Relaxed crystal structures

KCo(HCO2)3 (C2/c), relaxed in r2SCAN+U:
{"group": "C2/c", "cell": {"a": 10.752, "b": 8.982, "c": 6.819, "beta": 94.53}, "sites": [["K", "4e", 0, 0.1019, 0.25], ["Co", "4c", 0.25, 0.25, 0], ["H", "4e", 0, 0.6206, 0.25], ["H", "8f", 0.1179, 0.4492, 0.4789], ["C", "4e", 0, 0.7434, 0.25], ["C", "8f", 0.1794, 0.4442, 0.3567], ["O", "8f", 0.07, 0.1912, 0.8785], ["O", "8f", 0.1653, 0.3336, 0.2451], ["O", "8f", 0.2452, 0.9503, 0.6585]]}

CoCrO4H2 (R-3m), relaxed in r2SCAN+U:
{"group": "R-3m", "cell": {"a": 2.911, "c": 26.22}, "sites": [["Cr", "3a", 0, 0, 0], ["Co", "3b", 0, 0, 0.5], ["O", "6c", 0, 0, 0.2938], ["O", "6c", 0, 0, 0.2024], ["H", "6c", 0, 0, 0.2477]]}

CoFeIn2GaO7 (P63mc), relaxed in r2SCAN+U:
{"group": "P6_3mc", "cell": {"a": 3.335, "c": 29.277}, "sites": [["Fe", "2a", 0, 0, 0], ["In", "2b", "1/3", "2/3", 0.1045], ["In", "2b", "1/3", "2/3", 0.8954], ["Ga", "2b", "1/3", "2/3", 0.7073], ["Co", "2b", "1/3", "2/3", 0.2915], ["O", "2b", "1/3", "2/3", 0.0012], ["O", "2a", 0, 0, 0.0694], ["O", "2a", 0, 0, 0.432], ["O", "2b", "1/3", "2/3", 0.6411], ["O", "2b", "1/3", "2/3", 0.2089], ["O", "2b", "1/3", "2/3", 0.7737], ["O", "2b", "1/3", "2/3", 0.3597]]}

CoFeIn2AlO7 (P63mc), relaxed in r2SCAN+U:
{"group": "P6_3mc", "cell": {"a": 3.305, "c": 29.151}, "sites": [["Fe", "2a", 0, 0, 0], ["In", "2b", "1/3", "2/3", 0.1058], ["In", "2b", "1/3", "2/3", 0.8942], ["Al", "2b", "1/3", "2/3", 0.7066], ["Co", "2b", "1/3", "2/3", 0.2894], ["O", "2b", "1/3", "2/3", 0.0011], ["O", "2a", 0, 0, 0.07], ["O", "2a", 0, 0, 0.4314], ["O", "2b", "1/3", "2/3", 0.643], ["O", "2b", "1/3", "2/3", 0.2075], ["O", "2b", "1/3", "2/3", 0.7701], ["O", "2b", "1/3", "2/3", 0.3578]]}

Li3Co2CrO6 (P-3m1), relaxed in r2SCAN+U:
{"group": "P-3m1", "cell": {"a": 2.836, "c": 14.13}, "sites": [["Cr", "1a", 0, 0, 0], ["Co", "2d", "1/3", "2/3", 0.3357], ["Li", "2d", "1/3", "2/3", 0.8285], ["Li", "1b", 0, 0, 0.5], ["O", "2d", "1/3", "2/3", 0.0789], ["O", "2c", 0, 0, 0.264], ["O", "2d", "1/3", "2/3", 0.5925]]}

CoFeSc2AlO7 (P63mc), relaxed in r2SCAN+U:
{"group": "P6_3mc", "cell": {"a": 3.268, "c": 28.636}, "sites": [["Fe", "2a", 0, 0, 0], ["Sc", "2b", "1/3", "2/3", 0.105], ["Sc", "2b", "1/3", "2/3", 0.8949], ["Al", "2b", "1/3", "2/3", 0.7046], ["Co", "2b", "1/3", "2/3", 0.2906], ["O", "2b", "1/3", "2/3", 0.0009], ["O", "2a", 0, 0, 0.0707], ["O", "2a", 0, 0, 0.4303], ["O", "2b", "1/3", "2/3", 0.6403], ["O", "2b", "1/3", "2/3", 0.2051], ["O", "2b", "1/3", "2/3", 0.7696], ["O", "2b", "1/3", "2/3", 0.3599]]}

CoFeSc2GaO7 (P63mc), relaxed in r2SCAN+U:
{"group": "P6_3mc", "cell": {"a": 3.297, "c": 28.8}, "sites": [["Fe", "2a", 0, 0, 0], ["Sc", "2b", "1/3", "2/3", 0.1034], ["Sc", "2b", "1/3", "2/3", 0.8962], ["Ga", "2b", "1/3", "2/3", 0.7055], ["Co", "2b", "1/3", "2/3", 0.2929], ["O", "2b", "1/3", "2/3", 0.0012], ["O", "2a", 0, 0, 0.07], ["O", "2a", 0, 0, 0.4312], ["O", "2b", "1/3", "2/3", 0.6384], ["O", "2b", "1/3", "2/3", 0.2067], ["O", "2b", "1/3", "2/3", 0.7735], ["O", "2b", "1/3", "2/3", 0.362]]}

CoFe2Sc2O7 (P63mc), relaxed in r2SCAN+U:
{"group": "P6_3mc", "cell": {"a": 3.304, "c": 28.991}, "sites": [["Fe", "2a", 0, 0, 0], ["Sc", "2b", "1/3", "2/3", 0.1026], ["Sc", "2b", "1/3", "2/3", 0.8972], ["Fe", "2b", "1/3", "2/3", 0.7057], ["Co", "2b", "1/3", "2/3", 0.2947], ["O", "2b", "1/3", "2/3", 0.0008], ["O", "2a", 0, 0, 0.0693], ["O", "2a", 0, 0, 0.4315], ["O", "2b", "1/3", "2/3", 0.6371], ["O", "2b", "1/3", "2/3", 0.2068], ["O", "2b", "1/3", "2/3", 0.7751], ["O", "2b", "1/3", "2/3", 0.363]]}

CoFeSc2GaO7 (Pmma), relaxed in r2SCAN+U:
{"group": "Pmma", "cell": {"a": 28.848, "b": 3.285, "c": 5.728}, "sites": [["Fe", "2e", 0.25, 0, -0.0119], ["Fe", "2f", 0.25, 0.5, 0.4913], ["Sc", "4i", 0.1476, 0, 0.3239], ["Sc", "4j", 0.1456, 0.5, 0.8268], ["Ga", "4i", 0.0424, 0, 0.6601], ["Co", "4j", 0.0455, 0.5, 0.1641], ["O", "2e", 0.25, 0, 0.3235], ["O", "2f", 0.25, 0.5, 0.8256], ["O", "4i", 0.1805, 0, -0.0125], ["O", "4j", 0.1808, 0.5, 0.4972], ["O", "4i", 0.1098, 0, 0.656], ["O", "4j", 0.114, 0.5, 0.1611], ["O", "4i", 0.0311, 0, 0.3393], ["O", "4j", 0.0355, 0.5, 0.8179]]}
